Relaxed structures from a DFT study of Ge on W's site at the 1/2⟨111⟩ screw dislocation in W (Im-3m)

They can include metastable forms and reference structures, such as a clean host or a free molecule. Learned potentials proposed many of the starting structures, and made any amorphous part.

The defect in the dipole's cell (GeW692), relaxed in PBEsol with the first 510 atoms held:
693
Lattice="27.0911 -24.573 1.3645 27.0911 24.573 -1.3645 0 0 8.1959" pbc="T T T"
W 27.739 21.22 -1.048
W 14.846 12.286 -0.56
W 38.057 12.286 -0.622
W 18.725 10.058 -0.394
W 34.188 10.056 -0.444
W 18.725 14.513 -0.394
W 34.188 14.516 -0.444
W 18.73 5.598 -0.292
W 22.596 7.825 -0.271
W 30.321 7.82 -0.297
W 26.46 10.053 -0.285
W 22.595 12.285 -0.315
W 30.324 12.285 -0.341
W 26.46 14.517 -0.285
W 22.596 16.746 -0.27
W 30.321 16.75 -0.297
W 30.312 3.35 -0.165
W 26.457 5.587 -0.202
W 26.457 18.983 -0.201
W 30.312 21.222 -0.164
W 18.73 1.13 -0.056
W 9.648 3.382 -0.082
W 22.593 3.359 -0.137
W 44.512 5.593 -0.102
W 26.447 1.117 -0.048
W 26.448 23.455 -0.047
W 40.648 3.377 0.072
W 9.663 7.834 0.073
W 34.16 -3.37 0.227
W 14.889 -1.138 0.218
W 38.027 -1.144 0.23
W 40.638 7.83 0.151
W 47.11 -3.366 0.29
W 13.558 5.616 0.33
W 13.552 10.061 0.293
W 4.501 -1.111 0.377
W 43.255 -1.134 0.372
W 50.966 -1.122 0.412
W 36.764 5.599 0.416
W 36.767 10.057 0.356
W 36.767 14.515 0.355
W 14.84 -5.6 0.491
W 8.349 1.134 0.536
W 47.103 1.11 0.531
W 17.436 7.83 0.506
W 32.897 7.823 0.546
W 17.432 12.285 0.46
W 32.9 12.285 0.502
W 32.897 16.749 0.546
W 38.052 -10.062 0.614
W 38.046 -5.617 0.577
W 4.494 3.365 0.618
W 21.306 10.056 0.584
W 29.036 10.053 0.603
W 25.172 12.285 0.616
W 21.306 14.514 0.584
W 29.035 14.518 0.603
W 13.577 1.143 0.677
W 36.715 1.137 0.689
W 17.444 3.369 0.681
W 32.885 3.353 0.693
W 21.307 5.595 0.679
W 29.031 5.586 0.688
W 25.172 7.822 0.658
W 25.172 16.748 0.659
W 21.307 18.976 0.68
W 29.031 18.985 0.689
W 10.966 -7.831 0.756
W 41.941 -7.835 0.835
W 10.956 -3.378 0.835
W 25.167 3.355 0.781
W 43.236 3.365 0.773
W 25.166 21.217 0.783
W 21.302 1.125 0.865
W 29.02 1.113 0.852
W 8.365 5.604 0.854
W 43.219 7.826 0.924
W 7.092 -5.594 1.009
W 41.956 -3.383 0.989
W 17.446 -1.116 1.026
W 32.874 -1.131 0.963
W 45.821 -5.601 1.074
W 39.346 1.143 1.141
W 12.257 3.415 1.137
W 39.347 5.603 1.138
W 12.257 7.837 1.137
W 39.348 10.059 1.138
W 32.874 -18.973 1.198
W 49.684 -3.36 1.23
W 7.067 -1.116 1.246
W 36.739 -3.383 1.285
W 45.821 -1.131 1.311
W 16.141 10.059 1.327
W 35.477 12.286 1.317
W 16.141 14.512 1.328
W 36.754 -7.834 1.438
W 13.556 -3.378 1.437
W 3.211 1.126 1.408
W 49.675 1.114 1.422
W 16.149 5.603 1.419
W 35.477 7.826 1.351
W 35.476 16.746 1.351
W 13.547 -12.287 1.528
W 36.758 -12.287 1.467
W 13.547 -7.831 1.515
W 35.459 3.365 1.501
W 20.017 7.828 1.501
W 23.884 10.054 1.53
W 31.611 10.053 1.461
W 20.015 12.285 1.454
W 27.748 12.285 1.518
W 23.884 14.516 1.531
W 31.611 14.518 1.461
W 20.017 16.743 1.502
W 10.935 1.141 1.594
W 41.98 1.137 1.584
W 7.069 3.37 1.591
W 45.81 3.354 1.582
W 23.882 5.591 1.617
W 31.605 5.588 1.551
W 27.747 7.82 1.56
W 27.747 16.75 1.561
W 23.882 18.98 1.618
W 31.605 18.983 1.552
W 40.643 -10.062 1.658
W 40.648 -5.617 1.696
W 16.163 1.133 1.737
W 31.592 1.111 1.744
W 20.019 3.365 1.655
W 27.739 3.351 1.683
W 27.739 21.22 1.684
W 9.673 -5.6 1.781
W 23.876 1.121 1.778
W 27.728 -23.452 1.859
W 44.527 -7.831 1.871
W 35.441 -1.134 1.903
W 10.956 5.617 1.943
W 41.931 5.599 1.859
W 41.928 10.058 1.919
W 23.865 -21.221 1.955
W 44.535 -3.37 2.048
W 40.669 -1.142 2.046
W 5.793 -3.355 2.058
W 16.145 -3.365 2.138
W 9.624 -1.138 2.056
W 38.057 7.83 2.124
W 38.057 12.286 2.11
W 35.455 -5.603 2.22
W 1.929 -1.114 2.218
W 48.393 -1.127 2.232
W 38.048 3.378 2.202
W 14.85 7.834 2.201
W 14.846 12.286 2.172
W 35.463 -14.513 2.311
W 5.783 1.13 2.329
W 52.247 1.117 2.321
W 18.725 10.058 2.338
W 34.188 10.056 2.288
W 18.725 14.513 2.338
W 34.188 14.516 2.288
W 44.537 1.116 2.394
W 14.865 3.382 2.354
W 48.383 3.351 2.439
W 18.73 5.598 2.44
W 34.182 5.592 2.377
W 30.321 7.82 2.435
W 26.46 10.053 2.447
W 22.595 12.285 2.417
W 30.324 12.285 2.391
W 26.46 14.517 2.447
W 30.321 16.75 2.435
W 39.348 -12.287 2.501
W 12.256 -10.059 2.502
W 39.347 -7.838 2.502
W 12.257 -5.603 2.502
W 39.347 -3.416 2.502
W 12.258 -1.144 2.499
W 26.457 5.587 2.53
W 22.596 7.825 2.461
W 22.596 16.746 2.462
W 26.457 18.983 2.531
W 34.158 1.115 2.613
W 9.648 3.382 2.65
W 22.593 3.359 2.595
W 30.312 3.35 2.567
W 44.512 5.593 2.63
W 30.312 21.222 2.568
W 18.73 1.13 2.676
W 26.447 1.117 2.684
W 26.448 23.455 2.685
W 43.239 -5.604 2.786
W 40.648 3.377 2.804
W 9.663 7.834 2.805
W 26.437 -21.217 2.856
W 8.368 -3.366 2.867
W 40.638 7.83 2.883
W 34.16 -3.37 2.959
W 47.11 -3.366 3.022
W 14.889 -1.138 2.95
W 38.027 -1.144 2.962
W 13.552 10.061 3.025
W 34.168 -16.743 3.132
W 4.501 -1.111 3.109
W 43.255 -1.134 3.104
W 50.966 -1.122 3.144
W 13.558 5.616 3.062
W 36.764 5.599 3.148
W 36.767 10.057 3.088
W 36.767 14.515 3.087
W 14.84 -5.6 3.223
W 17.436 7.83 3.238
W 17.432 12.285 3.192
W 32.9 12.285 3.234
W 38.052 -14.512 3.345
W 38.052 -10.062 3.346
W 38.046 -5.617 3.309
W 8.349 1.134 3.268
W 47.103 1.11 3.263
W 32.897 7.823 3.278
W 21.306 10.056 3.316
W 29.036 10.053 3.335
W 25.172 12.285 3.348
W 21.306 14.514 3.316
W 29.035 14.518 3.335
W 32.897 16.749 3.278
W 13.577 1.143 3.409
W 36.715 1.138 3.421
W 4.494 3.365 3.35
W 17.444 3.369 3.413
W 32.885 3.353 3.425
W 21.307 5.595 3.411
W 29.031 5.586 3.42
W 25.172 7.822 3.39
W 25.172 16.748 3.391
W 21.307 18.976 3.412
W 29.031 18.985 3.421
W 10.966 -7.831 3.488
W 25.167 3.355 3.513
W 43.236 3.365 3.505
W 25.166 21.217 3.515
W 41.941 -7.835 3.567
W 10.956 -3.378 3.567
W 21.302 1.125 3.597
W 29.02 1.113 3.584
W 8.365 5.604 3.586
W 7.092 -5.594 3.741
W 41.956 -3.383 3.721
W 32.874 -1.131 3.695
W 43.219 7.826 3.656
W 29.011 -21.213 3.774
W 45.821 -5.601 3.806
W 17.446 -1.116 3.758
W 32.874 -18.973 3.93
W 39.346 1.143 3.873
W 12.257 3.415 3.869
W 39.347 5.603 3.87
W 12.257 7.837 3.869
W 39.348 10.059 3.87
W 36.739 -3.383 4.017
W 49.684 -3.36 3.962
W 7.067 -1.116 3.978
W 45.821 -1.131 4.042
W 35.477 12.286 4.049
W 3.211 1.126 4.14
W 35.477 7.826 4.083
W 16.141 10.059 4.059
W 16.141 14.512 4.06
W 35.476 16.746 4.083
W 36.758 -12.287 4.199
W 13.547 -7.831 4.247
W 36.754 -7.834 4.17
W 13.556 -3.378 4.169
W 49.675 1.114 4.154
W 35.459 3.365 4.233
W 16.149 5.603 4.151
W 20.017 7.828 4.233
W 31.611 10.053 4.193
W 20.015 12.285 4.186
W 31.611 14.518 4.193
W 20.017 16.743 4.234
W 13.547 -12.287 4.26
W 10.935 1.141 4.326
W 41.98 1.137 4.316
W 7.069 3.37 4.323
W 45.811 3.354 4.314
W 23.882 5.591 4.349
W 31.605 5.588 4.283
W 27.747 7.82 4.292
W 23.884 10.054 4.262
W 27.748 12.285 4.25
W 23.884 14.516 4.263
W 27.747 16.75 4.293
W 31.605 18.983 4.283
W 40.643 -10.062 4.39
W 40.648 -5.617 4.428
W 20.019 3.365 4.387
W 27.739 3.351 4.415
W 23.882 18.98 4.35
W 27.739 21.22 4.416
W 9.673 -5.6 4.513
W 16.163 1.133 4.469
W 23.876 1.121 4.51
W 31.592 1.111 4.475
W 27.728 -23.452 4.591
W 44.527 -7.831 4.603
W 35.441 -1.134 4.635
W 41.931 5.599 4.591
W 23.865 -21.221 4.687
W 10.956 5.617 4.675
W 41.928 10.058 4.651
W 5.793 -3.355 4.79
W 44.535 -3.37 4.78
W 9.624 -1.138 4.788
W 40.669 -1.142 4.778
W 38.057 12.286 4.842
W 16.145 -3.365 4.87
W 38.048 3.378 4.934
W 14.85 7.834 4.933
W 38.057 7.83 4.856
W 14.846 12.286 4.904
W 35.463 -14.513 5.043
W 35.455 -5.603 4.952
W 1.929 -1.114 4.95
W 48.393 -1.127 4.964
W 34.188 10.056 5.02
W 34.188 14.516 5.02
W 5.783 1.13 5.061
W 44.537 1.116 5.126
W 52.247 1.117 5.053
W 14.865 3.382 5.086
W 34.182 5.592 5.109
W 18.725 10.058 5.07
W 22.595 12.285 5.149
W 30.324 12.285 5.123
W 18.725 14.513 5.07
W 39.348 -12.287 5.233
W 12.256 -10.059 5.234
W 39.347 -7.838 5.234
W 12.257 -5.603 5.234
W 39.347 -3.416 5.234
W 12.258 -1.144 5.231
W 48.383 3.351 5.171
W 18.73 5.598 5.172
W 22.596 7.825 5.193
W 30.321 7.82 5.167
W 26.46 10.053 5.179
W 26.46 14.517 5.179
W 22.596 16.746 5.194
W 30.321 16.75 5.167
W 34.158 1.115 5.345
W 22.593 3.359 5.327
W 30.312 3.35 5.299
W 26.457 5.587 5.262
W 26.457 18.983 5.263
W 30.312 21.222 5.3
W 18.73 1.13 5.408
W 26.447 1.117 5.416
W 9.648 3.382 5.382
W 44.512 5.593 5.362
W 26.448 23.455 5.417
W 43.239 -5.604 5.518
W 40.648 3.377 5.536
W 9.663 7.834 5.537
W 26.437 -21.217 5.588
W 8.368 -3.366 5.599
W 40.638 7.83 5.615
W 34.16 -3.37 5.691
W 14.889 -1.138 5.682
W 38.027 -1.144 5.694
W 47.11 -3.366 5.754
W 4.501 -1.111 5.841
W 43.255 -1.134 5.836
W 13.558 5.616 5.794
W 13.552 10.061 5.757
W 36.767 10.057 5.819
W 36.767 14.515 5.819
W 34.168 -16.743 5.864
W 50.966 -1.122 5.876
W 36.764 5.599 5.88
W 17.432 12.285 5.924
W 14.84 -5.6 5.955
W 38.046 -5.617 6.041
W 8.349 1.134 6
W 47.103 1.11 5.995
W 17.436 7.83 5.97
W 32.897 7.823 6.01
W 21.306 10.056 6.048
W 32.9 12.285 5.966
W 21.306 14.514 6.048
W 32.897 16.749 6.01
W 38.052 -14.512 6.077
W 38.052 -10.062 6.078
W 13.577 1.143 6.141
W 4.494 3.365 6.082
W 17.444 3.369 6.145
W 21.307 5.595 6.143
W 25.172 7.822 6.122
W 29.036 10.053 6.067
W 25.172 12.285 6.08
W 29.035 14.518 6.067
W 25.172 16.748 6.123
W 21.307 18.976 6.144
W 10.966 -7.831 6.22
W 36.715 1.138 6.153
W 25.167 3.355 6.245
W 32.885 3.353 6.157
W 43.236 3.365 6.237
W 29.031 5.586 6.152
W 29.031 18.985 6.153
W 25.166 21.217 6.247
W 41.941 -7.835 6.299
W 10.956 -3.378 6.299
W 21.302 1.125 6.329
W 29.02 1.113 6.316
W 8.365 5.604 6.318
W 32.874 -1.131 6.427
W 43.219 7.826 6.388
W 29.011 -21.213 6.506
W 7.092 -5.594 6.473
W 45.821 -5.601 6.538
W 41.956 -3.383 6.453
W 17.446 -1.116 6.49
W 39.346 1.143 6.604
W 12.257 3.415 6.601
W 39.347 5.603 6.602
W 12.257 7.837 6.601
W 39.348 10.059 6.602
W 32.874 -18.973 6.662
W 36.739 -3.383 6.749
W 49.684 -3.36 6.693
W 7.067 -1.116 6.71
W 45.821 -1.131 6.774
W 35.477 7.826 6.815
W 16.141 10.059 6.791
W 35.477 12.286 6.781
W 16.141 14.512 6.792
W 35.476 16.746 6.815
W 36.758 -12.287 6.931
W 36.754 -7.834 6.902
W 13.556 -3.378 6.901
W 3.211 1.126 6.872
W 49.675 1.114 6.886
W 16.149 5.603 6.883
W 31.611 10.053 6.925
W 20.015 12.285 6.918
W 31.611 14.518 6.926
W 13.547 -12.287 6.992
W 13.547 -7.831 6.979
W 41.98 1.137 7.048
W 35.459 3.365 6.965
W 45.81 3.354 7.046
W 31.605 5.588 7.015
W 20.017 7.828 6.965
W 27.747 7.82 7.024
W 23.884 10.054 6.994
W 27.748 12.285 6.982
W 23.884 14.516 6.995
W 20.017 16.743 6.966
W 27.747 16.75 7.025
W 31.605 18.983 7.016
W 40.643 -10.062 7.122
W 10.935 1.141 7.058
W 7.069 3.37 7.055
W 20.019 3.365 7.119
W 27.739 3.351 7.147
W 23.882 5.591 7.081
W 23.882 18.98 7.082
W 9.673 -5.6 7.245
W 40.648 -5.617 7.16
W 16.163 1.133 7.201
W 23.876 1.121 7.242
W 31.592 1.111 7.208
W 27.728 -23.452 7.323
W 44.527 -7.831 7.335
W 41.931 5.599 7.323
W 23.865 -21.221 7.419
W 35.441 -1.134 7.367
W 10.956 5.617 7.407
W 41.928 10.058 7.383
W 5.793 -3.355 7.522
W 44.535 -3.37 7.512
W 9.624 -1.138 7.52
W 40.669 -1.142 7.51
W 16.145 -3.365 7.602
W 38.057 7.83 7.588
W 35.455 -5.603 7.684
W 1.929 -1.114 7.682
W 48.393 -1.127 7.696
W 38.048 3.378 7.666
W 14.85 7.834 7.665
W 35.463 -14.513 7.775
W 5.783 1.13 7.793
W 52.247 1.117 7.785
W 14.865 3.382 7.819
W 34.182 5.592 7.841
W 44.537 1.116 7.858
W 48.383 3.351 7.903
W 39.348 -12.287 7.966
W 12.256 -10.059 7.966
W 39.347 -7.838 7.966
W 12.257 -5.603 7.966
W 39.347 -3.416 7.966
W 12.258 -1.144 7.963
W 34.158 1.115 8.077
W 43.239 -5.604 8.25
W 26.437 -21.217 8.32
W 8.368 -3.366 8.331
W 34.168 -16.743 8.596
W 38.052 -14.512 8.809
W 29.011 -21.213 9.238
W 18.72 -3.355 0.215
W 47.09 5.588 0.723
W 29.009 -3.363 1.042
W 25.157 -1.119 0.955
W 25.147 -18.983 1.108
W 25.147 -5.59 1.106
W 21.293 -3.354 1.074
W 21.284 -16.748 1.207
W 29.007 -16.744 1.176
W 25.144 -14.516 1.193
W 21.282 -12.284 1.249
W 29.009 -12.286 1.223
Ge 25.152 -10.054 1.191
W 21.284 -7.822 1.204
W 29.007 -7.827 1.176
W 32.873 -5.599 1.199
W 32.878 -14.514 1.301
W 17.419 -10.056 1.348
W 32.876 -10.059 1.303
W 17.422 -5.593 1.262
W 17.417 -14.516 1.351
W 20.012 -1.111 1.895
W 27.728 -1.122 1.86
W 27.721 -18.98 2.021
W 27.722 -5.591 2.022
W 23.865 -3.355 1.955
W 31.584 -3.366 1.983
W 23.858 -16.748 2.079
W 31.586 -16.744 2.137
W 27.721 -14.519 2.111
W 23.848 -12.301 2.131
W 27.737 -10.057 2.117
W 23.849 -7.809 2.082
W 31.584 -7.829 2.137
W 20.001 -5.59 2.087
W 19.995 -14.516 2.178
W 31.587 -12.285 2.185
W 19.992 -10.054 2.181
W 16.128 -12.286 2.321
W 35.465 -10.06 2.312
W 16.128 -7.827 2.288
W 22.584 -1.114 2.787
W 30.302 -1.127 2.773
W 22.575 -5.591 2.949
W 18.719 -3.354 2.947
W 26.437 -3.358 2.857
W 22.573 -18.985 2.951
W 30.296 -18.976 2.959
W 26.432 -16.748 2.981
W 22.571 -14.514 3.037
W 26.425 -12.277 3.02
W 22.579 -10.054 3.032
W 26.423 -7.839 2.97
W 30.295 -5.597 2.959
W 18.707 -16.749 3.094
W 30.297 -14.515 3.055
W 18.705 -12.286 3.138
W 30.293 -10.057 3.054
W 18.707 -7.824 3.093
W 34.168 -7.831 3.134
W 34.172 -12.286 3.179
W 14.838 -10.058 3.283
W 47.091 5.59 3.455
W 25.157 -1.12 3.687
W 25.147 -18.982 3.841
W 25.148 -5.588 3.84
W 21.291 -3.35 3.805
W 29.01 -3.361 3.775
W 21.282 -16.752 3.938
W 29.008 -16.746 3.909
W 25.145 -14.52 3.927
W 25.142 -10.057 3.949
W 21.28 -7.821 3.938
W 29.009 -7.824 3.91
W 32.872 -5.6 3.931
W 32.878 -14.513 4.033
W 21.277 -12.286 3.984
W 29.011 -12.289 3.957
W 32.879 -10.058 4.035
W 17.423 -5.593 3.995
W 17.418 -14.516 4.083
W 17.418 -10.056 4.082
W 20.013 -1.112 4.627
W 27.728 -1.121 4.592
W 27.716 -5.601 4.748
W 23.864 -3.355 4.685
W 31.585 -3.365 4.714
W 27.721 -18.981 4.752
W 23.856 -16.748 4.81
W 27.715 -14.509 4.838
W 27.722 -10.056 4.838
W 23.855 -7.82 4.805
W 20.002 -5.589 4.818
W 31.588 -16.744 4.869
W 19.997 -14.518 4.909
W 23.854 -12.288 4.852
W 31.587 -12.283 4.915
W 20.003 -10.054 4.907
W 31.584 -7.831 4.868
W 35.463 -10.06 5.044
W 16.127 -7.826 5.019
W 16.126 -12.287 5.053
W 22.585 -1.113 5.519
W 30.302 -1.127 5.506
W 26.439 -3.359 5.59
W 22.573 -18.987 5.684
W 30.296 -18.976 5.692
W 26.434 -16.746 5.714
W 26.433 -7.82 5.711
W 22.578 -5.595 5.684
W 30.293 -5.596 5.692
W 18.718 -3.354 5.679
W 18.706 -16.749 5.826
W 22.574 -14.509 5.773
W 30.294 -14.515 5.788
W 26.433 -12.288 5.759
W 22.566 -10.053 5.772
W 30.288 -10.057 5.79
W 18.709 -7.826 5.826
W 18.706 -12.283 5.871
W 34.172 -12.287 5.912
W 34.168 -7.83 5.866
W 14.838 -10.058 6.016
W 47.091 5.59 6.188
W 25.157 -1.12 6.418
W 21.293 -3.352 6.536
W 29.011 -3.359 6.505
W 25.147 -18.982 6.572
W 29.009 -16.748 6.64
W 25.144 -10.052 6.631
W 29.011 -7.826 6.638
W 25.146 -5.585 6.567
W 21.284 -16.75 6.669
W 25.142 -14.519 6.655
W 21.28 -12.288 6.711
W 29.012 -12.286 6.685
W 21.281 -7.818 6.665
W 17.422 -5.594 6.726
W 32.872 -5.6 6.662
W 17.417 -14.515 6.815
W 32.877 -14.514 6.764
W 17.415 -10.056 6.813
W 32.878 -10.059 6.765
W 27.729 -1.122 7.324
W 23.865 -3.353 7.419
W 31.585 -3.365 7.447
W 20.013 -1.112 7.36
W 27.721 -18.981 7.485
W 23.857 -16.75 7.543
W 23.862 -7.829 7.544
W 27.719 -5.596 7.485
W 31.587 -16.744 7.601
W 19.994 -14.517 7.642
W 27.718 -14.513 7.574
W 23.863 -12.272 7.594
W 31.588 -12.286 7.649
W 19.998 -10.054 7.643
W 27.705 -10.055 7.578
W 31.586 -7.829 7.601
W 19.999 -5.589 7.551
W 16.127 -12.286 7.786
W 35.463 -10.06 7.776
W 16.128 -7.827 7.752
W 30.303 -1.125 8.238
W 26.437 -3.358 8.321
W 22.584 -1.115 8.251
W 22.573 -18.985 8.415
W 30.297 -18.977 8.424
W 26.432 -16.746 8.445
W 26.44 -7.807 8.432
W 22.572 -5.585 8.411
W 30.294 -5.598 8.423
W 22.569 -14.519 8.498
W 30.296 -14.514 8.519
W 26.441 -12.3 8.481
W 22.555 -10.052 8.495
W 30.3 -10.057 8.516
W 18.708 -16.749 8.558
W 18.707 -12.285 8.601
W 34.171 -12.286 8.644
W 18.709 -7.825 8.557
W 34.167 -7.831 8.598
W 14.837 -10.058 8.748
